Relaxed surfaces of Ti8C7 (P4332)

Miller indices refer to the conventional cell with roughly a = 8.7 Å. A slab's termination, or an adsorbate's site, needn't be the most stable one. Unless it was free, the lattice is the bulk crystal's, which may come from another functional.

A (100) slab (56 C and 64 Ti atoms), relaxed in r2SCAN:
120
Lattice="8.6706 0 0 0 8.6706 0 0 0 30.0927" pbc="T T F"
C 1.091 3.229 7.41
C 5.409 3.227 7.412
C 3.254 5.417 7.448
C 5.405 7.607 7.411
C 7.585 1.105 7.481
Ti 7.579 3.301 7.457
Ti 3.256 3.393 7.514
C 7.586 5.405 7.452
Ti 3.27 7.454 7.533
C 1.106 7.615 7.451
Ti 7.571 7.56 7.54
Ti 0.937 1.115 7.555
Ti 5.552 1.099 7.57
Ti 1.044 5.405 7.564
Ti 5.457 5.415 7.579
Ti 1.114 7.593 9.531
C 1.068 1.099 9.609
C 5.434 1.103 9.609
Ti 1.188 3.244 9.613
C 3.251 3.239 9.598
Ti 5.318 3.233 9.626
C 1.061 5.404 9.623
C 5.443 5.394 9.634
C 3.245 7.592 9.61
Ti 5.399 7.595 9.625
C 7.599 7.582 9.64
Ti 3.242 1.049 9.725
Ti 7.593 0.974 9.69
Ti 3.237 5.439 9.671
Ti 7.606 5.515 9.654
Ti 5.426 5.385 11.699
C 3.229 1.063 11.792
Ti 5.434 1.105 11.778
C 7.598 1.081 11.792
Ti 1.054 1.193 11.791
C 1.065 3.251 11.771
Ti 3.272 3.271 11.812
C 5.428 3.26 11.785
Ti 1.072 5.31 11.771
C 3.246 5.431 11.805
C 7.589 5.421 11.796
Ti 3.359 7.555 11.806
C 5.418 7.567 11.806
Ti 7.476 7.572 11.834
Ti 7.55 3.262 11.911
Ti 3.22 1.075 13.851
Ti 7.607 1.061 13.94
C 1.085 5.438 13.942
Ti 3.144 5.429 13.927
C 1.094 1.073 13.962
C 5.399 1.083 13.982
Ti 5.382 3.142 13.977
Ti 1.108 3.23 13.986
C 3.259 3.248 13.977
C 7.567 3.269 13.963
Ti 7.697 5.454 13.954
C 3.249 7.589 13.966
C 7.589 7.579 13.955
Ti 5.407 7.697 13.999
Ti 1.097 7.621 14.076
Ti 7.574 3.286 16.017
Ti 0.974 1.119 16.139
C 1.081 3.243 16.138
C 5.422 3.254 16.126
Ti 3.264 3.362 16.094
C 3.272 5.418 16.11
C 7.577 5.409 16.131
Ti 3.289 7.478 16.116
C 1.103 7.604 16.129
C 5.411 7.583 16.116
Ti 7.563 7.566 16.107
Ti 5.527 1.094 16.166
C 7.586 1.103 16.15
Ti 1.064 5.397 16.152
Ti 5.451 5.41 16.242
Ti 1.12 7.597 18.181
Ti 7.598 0.975 18.321
C 1.082 1.086 18.296
C 5.424 1.096 18.287
Ti 1.195 3.237 18.258
C 3.253 3.232 18.287
Ti 5.312 3.22 18.286
C 1.072 5.416 18.301
Ti 3.236 5.44 18.315
C 5.441 5.398 18.301
Ti 7.617 5.528 18.302
C 3.243 7.595 18.308
Ti 5.399 7.606 18.281
C 7.605 7.587 18.321
Ti 3.244 1.05 18.393
Ti 5.434 1.103 20.422
Ti 1.065 1.18 20.438
Ti 1.078 5.309 20.402
Ti 5.428 5.384 20.368
C 3.227 1.059 20.459
C 7.61 1.068 20.47
C 1.072 3.246 20.452
Ti 3.272 3.26 20.468
C 5.426 3.257 20.483
C 3.237 5.438 20.484
C 7.602 5.434 20.484
Ti 3.352 7.569 20.467
C 5.419 7.574 20.495
Ti 7.483 7.579 20.48
Ti 7.557 3.258 20.561
Ti 3.213 1.08 22.514
Ti 7.627 1.07 22.528
Ti 3.119 5.434 22.523
Ti 7.734 5.45 22.538
C 1.085 1.07 22.641
C 5.416 1.082 22.645
Ti 5.401 3.118 22.56
Ti 1.1 3.225 22.553
C 7.565 3.28 22.642
C 1.086 5.441 22.612
Ti 1.092 7.636 22.636
Ti 5.415 7.728 22.578
C 3.266 3.271 22.681
C 3.261 7.563 22.681
C 7.58 7.565 22.682

A (310) slab (112 C and 128 Ti atoms), relaxed in r2SCAN:
240
Lattice="8.6706 0 0 0 27.4189 0 0 0 27.0507" pbc="T T F"
C 1.082 25.099 7.392
C 5.424 25.057 7.445
Ti 3.284 25.055 7.482
Ti 7.554 25.05 7.491
Ti 1.06 2.522 8.124
Ti 5.451 2.52 8.126
C 7.595 2.541 8.061
C 3.249 2.567 8.055
Ti 5.404 23.147 8.105
C 3.265 23.188 8.099
C 7.574 23.176 8.12
Ti 1.094 23.2 8.181
C 5.424 0.663 8.725
C 1.082 0.674 8.772
C 5.42 7.348 8.751
Ti 3.432 7.375 8.798
Ti 7.422 7.357 8.816
C 5.447 21.144 8.762
C 1.065 21.153 8.761
Ti 3.231 0.688 8.851
Ti 7.611 0.689 8.877
Ti 3.254 21.255 8.914
Ti 7.581 21.31 8.884
Ti 1.085 26 9.172
C 3.261 25.983 9.324
C 7.579 25.975 9.327
Ti 5.421 26.124 9.252
C 3.233 5.541 9.4
C 7.601 5.522 9.382
C 3.251 19.179 9.444
C 7.585 12.144 9.454
Ti 0.906 12.175 9.491
Ti 5.592 12.188 9.498
Ti 1.213 19.226 9.54
Ti 5.284 19.21 9.532
Ti 1.094 5.442 9.584
Ti 5.413 5.462 9.581
Ti 3.271 3.401 9.87
C 1.095 3.431 10.031
C 5.415 3.403 10.006
Ti 7.575 3.424 9.986
C 1.084 10.303 10.054
C 5.413 10.337 10.064
C 1.059 17.18 10.098
C 5.438 17.154 10.053
Ti 3.253 10.244 10.208
Ti 7.578 10.251 10.204
Ti 7.561 17.118 10.242
Ti 3.264 17.177 10.223
C 1.088 23.968 10.156
Ti 3.15 23.97 10.186
Ti 7.691 23.973 10.204
C 3.241 8.24 10.674
C 7.59 8.213 10.671
C 3.268 15.132 10.731
C 3.236 1.338 10.793
C 7.608 1.315 10.812
Ti 1.112 1.449 10.813
Ti 5.403 1.361 10.828
Ti 1.056 8.289 10.828
Ti 5.436 8.258 10.756
Ti 1.104 15.201 10.83
Ti 5.381 15.208 10.793
C 7.565 15.189 10.762
C 7.575 21.918 10.829
Ti 5.435 21.826 10.885
Ti 1.076 21.894 10.863
C 3.271 21.939 10.852
C 1.073 13.052 11.297
C 5.43 13.059 11.311
Ti 3.262 13.163 11.441
Ti 7.579 13.236 11.352
C 5.418 26.676 11.449
C 1.099 6.136 11.457
C 5.394 6.121 11.497
Ti 7.593 6.158 11.487
Ti 3.231 6.262 11.472
C 1.08 19.869 11.526
C 5.428 19.873 11.515
Ti 3.37 26.683 11.461
Ti 7.471 26.676 11.481
Ti 3.234 19.885 11.582
Ti 7.617 19.91 11.628
Ti 1.183 10.992 12.143
C 3.252 10.977 12.096
Ti 5.32 10.963 12.133
Ti 1.08 17.842 12.1
Ti 5.422 17.928 12.15
Ti 0.965 4.103 12.2
Ti 5.53 4.069 12.168
C 7.584 4.087 12.165
C 3.265 17.811 12.183
C 7.57 17.826 12.173
Ti 1.094 24.582 12.243
C 3.249 24.672 12.171
C 7.592 24.673 12.161
Ti 5.412 24.677 12.288
Ti 7.592 1.987 12.746
Ti 3.242 1.942 12.838
C 1.089 2.063 12.829
C 5.409 2.065 12.83
C 1.059 8.941 12.799
C 5.436 8.923 12.812
C 1.086 15.791 12.824
Ti 3.155 15.804 12.834
Ti 3.287 22.586 12.823
Ti 7.555 8.806 12.861
Ti 3.274 8.899 12.853
Ti 7.688 15.795 12.856
C 1.1 22.611 12.911
C 5.412 22.61 12.898
Ti 7.566 22.61 12.887
Ti 5.386 6.823 13.423
C 3.281 13.738 13.445
C 7.567 13.719 13.433
Ti 1.102 6.85 13.499
C 3.258 6.859 13.515
C 7.57 6.861 13.535
Ti 5.447 13.615 13.48
Ti 1.065 13.697 13.457
C 3.235 27.412 13.516
C 7.593 27.414 13.536
Ti 1.05 0.031 13.628
Ti 5.437 0.005 13.552
C 7.616 20.536 13.606
C 3.231 20.555 13.618
Ti 5.401 20.576 13.594
Ti 1.112 20.659 13.57
C 5.436 11.663 14.14
C 1.074 4.789 14.22
C 5.424 4.791 14.222
Ti 7.578 4.913 14.213
C 1.077 11.663 14.153
Ti 3.231 11.663 14.164
Ti 7.623 11.688 14.228
Ti 3.353 18.478 14.195
C 5.421 18.482 14.227
Ti 7.49 18.47 14.216
C 1.101 25.35 14.239
Ti 7.609 25.375 14.197
Ti 3.22 25.467 14.189
Ti 3.257 4.868 14.305
C 5.394 25.333 14.252
Ti 1.077 9.597 14.763
Ti 5.429 9.692 14.808
Ti 1.195 2.786 14.883
C 3.249 2.767 14.886
Ti 5.3 2.752 14.851
C 3.257 9.6 14.889
C 7.585 9.601 14.88
Ti 1.087 16.346 14.901
C 3.235 16.447 14.877
C 7.6 16.463 14.868
Ti 0.985 23.311 14.918
Ti 5.518 23.282 14.907
Ti 5.415 16.432 14.95
C 7.587 23.296 14.954
Ti 3.282 14.364 15.423
C 1.093 14.401 15.536
C 5.415 14.404 15.524
Ti 7.569 14.389 15.469
Ti 7.566 0.593 15.579
C 1.058 0.734 15.553
Ti 3.258 0.697 15.564
C 5.434 0.719 15.593
C 1.082 7.597 15.601
Ti 3.136 7.598 15.569
Ti 7.705 7.59 15.59
Ti 7.597 21.11 15.61
Ti 3.244 21.037 15.699
C 1.095 21.215 15.74
C 5.409 21.221 15.753
Ti 5.447 5.405 16.237
Ti 1.068 5.494 16.223
C 3.273 5.539 16.239
C 7.606 12.335 16.198
Ti 1.1 12.448 16.166
C 3.24 12.355 16.222
Ti 5.411 12.38 16.188
Ti 5.44 19.073 16.22
Ti 5.392 25.984 16.222
C 7.571 5.517 16.258
Ti 1.046 19.065 16.258
C 3.23 19.084 16.289
C 7.603 19.142 16.32
Ti 1.1 26.016 16.295
C 7.576 26.034 16.377
C 3.254 26.06 16.379
Ti 3.356 10.301 16.846
Ti 7.6 17.096 16.828
Ti 3.226 17.156 16.809
Ti 3.243 24.022 16.847
Ti 7.588 24.03 16.842
C 5.423 10.306 16.895
Ti 7.485 10.304 16.865
C 5.43 3.424 17.02
C 1.08 3.452 17.045
C 1.102 17.12 16.998
C 5.394 17.093 16.953
C 1.077 23.936 16.987
C 5.419 23.97 16.997
Ti 3.24 3.431 17.065
Ti 7.607 3.454 17.181
Ti 1.078 1.393 17.47
Ti 5.429 1.412 17.467
Ti 5.549 15.048 17.511
Ti 0.949 15.064 17.518
C 7.587 15.094 17.607
Ti 1.256 22.086 17.553
C 3.25 22.13 17.597
Ti 5.241 22.099 17.56
C 3.266 1.333 17.669
C 7.569 1.313 17.651
C 3.244 8.299 17.724
C 7.597 8.29 17.726
Ti 1.086 8.15 17.799
Ti 5.42 8.273 17.878
Ti 7.589 13.019 18.137
Ti 3.276 6.165 18.173
Ti 7.566 6.167 18.2
Ti 3.246 12.963 18.167
Ti 3.087 26.917 18.235
C 1.088 6.192 18.326
C 5.418 6.181 18.279
C 1.112 13.13 18.289
C 5.401 13.121 18.29
C 1.085 26.926 18.299
Ti 7.768 26.899 18.253
Ti 1.115 4.335 18.924
Ti 5.395 4.333 18.927
Ti 1.069 11.127 18.945
C 3.239 11.098 18.931
Ti 5.43 11.074 18.87
C 3.26 4.314 18.99
C 7.585 4.288 18.996
C 7.6 11.085 18.952
C 1.089 9.216 19.606
Ti 3.219 9.224 19.56
Ti 7.619 9.218 19.568
C 5.418 9.175 19.658

A (310) slab (112 C and 128 Ti atoms), relaxed in r2SCAN:
240
Lattice="8.6706 0 0 0 27.4189 0 0 0 27.0961" pbc="T T F"
Ti 3.442 26.474 7.513
C 5.418 26.461 7.463
Ti 7.412 26.454 7.527
C 3.238 24.605 8.097
C 7.595 24.59 8.092
C 7.588 3.841 8.176
Ti 0.909 3.872 8.212
Ti 5.593 3.88 8.218
Ti 1.097 24.528 8.304
Ti 5.412 24.551 8.311
C 1.087 8.717 8.727
C 1.087 2.01 8.778
C 5.415 2.038 8.786
Ti 3.281 8.678 8.817
C 5.421 8.68 8.763
Ti 7.555 8.691 8.826
C 1.105 22.597 8.845
Ti 3.292 22.57 8.839
C 5.401 22.556 8.816
Ti 7.582 1.947 8.916
Ti 3.254 1.952 8.934
Ti 7.563 22.605 8.914
C 3.267 6.804 9.438
Ti 1.061 13.555 9.431
C 3.25 13.591 9.36
Ti 5.45 13.552 9.429
C 7.591 13.571 9.373
C 3.222 20.556 9.443
C 7.592 27.334 9.375
C 3.242 27.367 9.386
Ti 5.406 6.842 9.518
C 7.572 6.841 9.462
Ti 1.094 6.859 9.529
C 7.622 20.556 9.484
Ti 5.435 27.38 9.469
Ti 5.405 20.631 9.592
Ti 1.11 20.713 9.563
Ti 1.061 27.415 9.553
C 1.075 4.747 10.027
C 5.434 4.744 10.04
C 5.423 11.695 10.041
Ti 7.584 4.916 10.087
C 1.082 11.704 10.077
C 5.416 18.543 10.116
Ti 3.26 4.85 10.181
Ti 3.231 11.716 10.163
Ti 7.61 11.717 10.189
Ti 3.38 18.577 10.196
Ti 7.463 18.567 10.215
C 1.104 25.296 10.187
C 5.391 25.287 10.23
Ti 7.592 25.328 10.222
Ti 3.232 25.402 10.199
Ti 1.087 9.623 10.517
Ti 5.417 9.741 10.586
C 3.26 9.589 10.656
C 7.578 9.592 10.663
C 3.216 16.578 10.735
C 7.617 16.576 10.709
C 3.254 2.695 10.826
Ti 1.186 2.707 10.877
Ti 5.323 2.682 10.866
Ti 1.092 16.489 10.902
Ti 5.414 16.563 10.876
Ti 5.514 23.268 10.934
C 7.583 23.274 10.911
Ti 0.973 23.301 10.958
Ti 3.275 14.456 11.166
C 1.095 14.457 11.341
C 5.414 14.455 11.298
Ti 7.573 14.477 11.279
C 1.061 0.669 11.527
C 5.435 0.652 11.538
C 1.086 7.554 11.486
Ti 3.147 7.557 11.518
Ti 7.691 7.551 11.534
Ti 7.59 21.198 11.489
Ti 7.557 0.547 11.588
Ti 3.275 0.626 11.582
Ti 3.243 21.169 11.584
C 1.099 21.264 11.55
C 5.4 21.268 11.559
C 7.578 5.465 12.15
C 7.607 12.332 12.12
C 3.236 12.359 12.099
Ti 5.398 12.381 12.131
Ti 1.113 12.47 12.113
Ti 1.065 5.44 12.176
Ti 5.452 5.362 12.202
C 3.274 5.487 12.16
C 3.239 19.209 12.194
Ti 5.436 19.243 12.243
C 7.589 19.216 12.203
Ti 1.101 26.013 12.233
C 3.258 26.016 12.246
Ti 5.387 25.991 12.154
Ti 1.048 19.257 12.291
C 7.57 26.024 12.267
Ti 3.367 10.273 12.779
C 5.417 10.269 12.763
Ti 7.472 10.261 12.794
C 1.1 17.128 12.815
C 5.393 17.12 12.837
Ti 3.234 17.246 12.804
Ti 7.591 17.156 12.818
C 1.075 3.411 12.878
Ti 3.233 3.418 12.898
C 5.437 3.406 12.867
Ti 7.622 3.452 12.972
C 1.075 23.952 12.97
C 5.423 23.962 12.968
Ti 7.576 24.08 12.952
Ti 3.256 24.034 13.052
Ti 1.076 1.341 13.496
Ti 5.429 1.44 13.534
C 3.251 8.251 13.492
C 7.59 8.259 13.481
Ti 0.968 15.088 13.496
Ti 5.527 15.069 13.462
C 7.581 15.084 13.479
C 3.255 1.338 13.615
C 7.587 1.345 13.604
Ti 1.093 8.156 13.562
Ti 5.411 8.256 13.6
Ti 1.192 21.946 13.634
C 3.246 21.932 13.617
Ti 5.304 21.927 13.6
Ti 7.591 12.982 14.044
Ti 3.287 6.145 14.124
Ti 3.241 12.936 14.144
C 1.088 13.053 14.129
C 5.41 13.064 14.126
C 1.102 6.19 14.229
C 5.411 6.185 14.218
Ti 7.568 6.179 14.198
Ti 7.57 19.769 14.292
C 1.058 19.896 14.259
Ti 3.256 19.86 14.279
C 5.435 19.888 14.281
C 1.081 26.746 14.333
Ti 7.702 26.743 14.317
Ti 3.136 26.754 14.303
C 3.235 10.991 14.829
Ti 5.384 17.759 14.805
C 3.243 4.131 14.946
C 7.609 4.109 14.936
Ti 1.117 4.234 14.895
Ti 5.4 4.156 14.92
Ti 1.052 11.024 14.942
Ti 5.437 11.002 14.863
C 7.593 11 14.85
Ti 1.1 17.772 14.853
C 3.254 17.799 14.893
C 7.574 17.806 14.902
Ti 5.449 24.545 14.983
Ti 1.063 24.635 14.965
C 3.271 24.684 14.976
C 7.572 24.656 14.997
Ti 3.221 9.05 15.508
Ti 7.61 8.971 15.514
C 1.064 15.747 15.537
C 5.434 15.751 15.546
Ti 7.578 15.846 15.512
Ti 3.356 2.046 15.562
C 5.421 2.043 15.61
Ti 7.482 2.039 15.578
C 1.1 8.944 15.558
C 5.396 8.928 15.569
Ti 3.254 15.817 15.607
Ti 3.237 22.538 15.817
C 1.079 22.561 15.798
C 5.43 22.559 15.755
Ti 7.61 22.56 15.93
Ti 5.309 13.714 16.138
Ti 0.987 6.914 16.23
Ti 5.521 6.89 16.219
Ti 1.179 13.747 16.162
C 3.248 13.741 16.186
Ti 1.079 20.453 16.221
Ti 5.427 20.526 16.194
C 7.589 6.901 16.27
C 3.243 0.005 16.433
C 7.595 0.008 16.441
C 3.282 20.44 16.388
C 7.551 20.438 16.362
Ti 1.082 27.274 16.51
Ti 5.422 27.392 16.579
Ti 7.596 4.747 16.915
Ti 7.567 11.613 16.897
C 1.055 11.728 16.866
Ti 3.256 11.688 16.874
C 5.439 11.719 16.909
Ti 3.128 18.448 16.881
Ti 7.715 18.439 16.9
Ti 3.275 25.298 16.907
Ti 7.566 25.299 16.933
Ti 3.249 4.681 17.009
C 1.081 18.473 16.98
C 5.417 25.311 17.019
C 5.411 4.849 17.069
C 1.099 4.853 17.056
C 1.087 25.32 17.055
Ti 5.396 9.601 17.543
Ti 5.445 16.302 17.534
Ti 1.069 16.385 17.504
Ti 5.429 2.737 17.567
Ti 1.07 2.754 17.578
C 3.236 2.756 17.634
Ti 1.099 9.636 17.627
C 3.287 16.459 17.612
C 7.602 2.792 17.658
C 7.578 9.648 17.711
C 3.256 9.682 17.721
C 7.557 16.459 17.653
C 3.256 23.444 17.723
C 7.585 23.424 17.736
Ti 1.114 23.464 17.667
Ti 5.396 23.46 17.665
Ti 3.247 7.649 18.18
Ti 7.59 7.645 18.163
Ti 3.228 14.411 18.182
C 1.086 0.917 18.333
Ti 3.219 0.906 18.27
Ti 7.616 0.918 18.279
C 1.079 7.558 18.31
C 5.422 7.587 18.318
C 5.44 14.418 18.251
Ti 7.627 14.446 18.257
C 1.065 14.459 18.28
C 5.422 0.879 18.369
Ti 1.077 12.464 18.785
Ti 5.432 12.487 18.792
Ti 1.258 5.717 18.878
Ti 5.244 5.724 18.884
C 3.253 5.755 18.92
C 3.26 12.426 19.004
C 7.574 12.411 18.999
Ti 7.777 10.542 19.583
C 1.082 10.554 19.633
Ti 3.077 10.562 19.569

A (210) slab (84 C and 96 Ti atoms), relaxed in r2SCAN:
180
Lattice="8.6706 0 0 0 19.3881 0 0 0 25.4144" pbc="T T F"
C 5.42 0.333 7.45
C 1.086 10.02 7.403
C 5.42 9.988 7.442
C 3.249 14.914 7.397
C 7.594 14.89 7.406
Ti 3.432 0.367 7.494
Ti 7.424 0.352 7.516
C 7.587 5.137 7.502
Ti 0.91 5.17 7.536
Ti 5.59 5.18 7.543
Ti 3.281 9.993 7.499
Ti 7.554 10.008 7.506
Ti 1.059 14.88 7.474
Ti 5.45 14.878 7.477
C 5.422 13.124 8.323
C 3.233 18.024 8.336
C 7.601 18 8.321
C 1.086 3.403 8.351
C 5.414 3.437 8.36
C 3.266 8.223 8.363
Ti 1.094 8.287 8.446
Ti 5.405 8.27 8.438
C 7.571 8.262 8.382
C 1.082 13.138 8.362
Ti 3.23 13.16 8.441
Ti 3.254 3.379 8.518
Ti 7.581 3.375 8.511
Ti 7.61 13.166 8.467
Ti 1.093 17.951 8.529
Ti 5.414 17.968 8.525
Ti 1.086 11.145 9.067
Ti 5.417 11.269 9.122
Ti 3.27 15.975 9.092
C 3.242 1.461 9.248
C 1.074 6.269 9.225
C 5.433 6.27 9.24
C 3.26 11.131 9.208
C 7.578 11.134 9.214
C 1.095 16.024 9.246
C 5.414 15.992 9.226
Ti 7.575 16.012 9.202
C 7.59 1.433 9.25
Ti 5.436 1.491 9.324
Ti 7.583 6.441 9.262
Ti 1.058 1.528 9.393
Ti 3.26 6.389 9.363
Ti 5.323 4.348 10.335
Ti 1.183 4.372 10.341
C 3.253 4.354 10.296
C 1.085 9.233 10.294
Ti 3.146 9.24 10.326
Ti 7.691 9.238 10.342
C 7.608 14.039 10.302
C 3.235 14.06 10.28
Ti 5.402 14.086 10.31
Ti 1.111 14.17 10.283
C 1.099 18.881 10.299
C 5.394 18.872 10.34
Ti 7.593 18.906 10.324
Ti 3.232 19.001 10.296
C 3.273 7.284 11.24
C 7.577 7.259 11.231
Ti 3.368 12.096 11.219
C 5.417 12.087 11.207
Ti 7.471 12.087 11.236
Ti 7.556 2.322 11.336
C 1.06 2.44 11.261
Ti 3.274 2.409 11.317
C 5.435 2.422 11.274
Ti 1.064 7.24 11.261
Ti 5.45 7.168 11.298
Ti 5.529 16.934 11.277
Ti 0.965 16.973 11.303
C 7.584 16.952 11.271
Ti 7.592 14.956 12.127
Ti 5.386 0.434 12.155
Ti 1.101 0.471 12.227
C 3.257 0.479 12.239
C 1.074 5.328 12.23
Ti 3.232 5.337 12.249
C 5.437 5.321 12.221
C 3.25 10.191 12.191
C 7.59 10.195 12.18
Ti 3.242 14.925 12.224
C 1.089 15.04 12.2
C 5.409 15.044 12.201
C 7.57 0.486 12.26
Ti 7.62 5.377 12.315
Ti 1.092 10.109 12.271
Ti 5.411 10.209 12.296
Ti 1.076 3.363 13.119
Ti 5.428 3.463 13.143
Ti 3.285 8.194 13.1
C 3.255 3.377 13.235
C 7.585 3.381 13.223
C 5.41 8.244 13.185
Ti 7.567 8.235 13.166
C 1.101 8.25 13.194
C 3.234 13.086 13.154
Ti 5.436 13.1 13.187
C 7.593 13.093 13.176
C 1.074 17.915 13.213
C 5.424 17.919 13.214
Ti 7.577 18.035 13.191
Ti 1.051 13.137 13.259
Ti 3.257 18.004 13.287
Ti 1.115 6.404 14.117
C 1.1 11.15 14.14
Ti 3.22 11.25 14.078
Ti 7.61 11.162 14.097
Ti 1.194 16.025 14.137
C 3.249 16.007 14.144
Ti 5.3 15.987 14.112
C 1.081 1.485 14.207
Ti 3.136 1.485 14.178
Ti 7.703 1.476 14.196
C 3.241 6.313 14.183
Ti 5.399 6.332 14.153
C 7.609 6.287 14.174
C 5.395 11.132 14.153
Ti 3.355 4.334 15.072
C 5.421 4.338 15.12
Ti 7.481 4.331 15.088
Ti 0.987 9.224 15.079
Ti 5.519 9.2 15.074
C 7.588 9.218 15.118
Ti 7.567 13.958 15.119
C 1.058 14.088 15.074
Ti 3.257 14.054 15.09
C 5.434 14.079 15.116
Ti 5.447 18.79 15.131
Ti 1.066 18.874 15.104
C 3.273 18.921 15.112
C 7.57 18.899 15.135
Ti 5.393 12.043 16.021
Ti 7.595 7.183 16.052
Ti 1.101 12.081 16.09
C 3.242 2.438 16.2
C 7.595 2.441 16.207
Ti 3.248 7.13 16.153
C 1.098 7.301 16.174
C 5.41 7.303 16.189
C 3.255 12.138 16.164
C 7.577 12.11 16.167
Ti 3.24 16.948 16.212
C 5.43 16.936 16.169
C 1.079 16.967 16.188
Ti 1.081 2.303 16.292
Ti 5.421 2.427 16.348
Ti 7.606 16.985 16.323
Ti 3.274 0.406 16.947
Ti 3.246 10.196 16.904
Ti 7.589 10.193 16.897
Ti 1.078 14.992 16.889
Ti 5.428 15.009 16.885
Ti 7.565 0.411 16.974
Ti 1.07 5.301 16.977
C 3.236 5.31 17.032
Ti 5.429 5.285 16.968
C 1.087 0.448 17.092
C 5.417 0.433 17.052
C 7.601 5.349 17.052
C 1.078 10.135 17.055
C 5.422 10.169 17.064
C 7.568 14.936 17.079
C 3.266 14.96 17.094
Ti 3.219 3.564 17.908
Ti 7.616 3.579 17.915
Ti 1.255 8.391 17.871
C 3.252 8.435 17.913
Ti 5.245 8.401 17.879
Ti 3.089 13.22 17.899
Ti 7.767 13.204 17.92
Ti 1.114 18.082 17.937
Ti 5.394 18.08 17.941
C 1.084 3.583 17.972
C 5.421 3.551 18.012
C 1.085 13.239 17.964
C 7.584 18.046 18.017
C 3.259 18.07 18.008
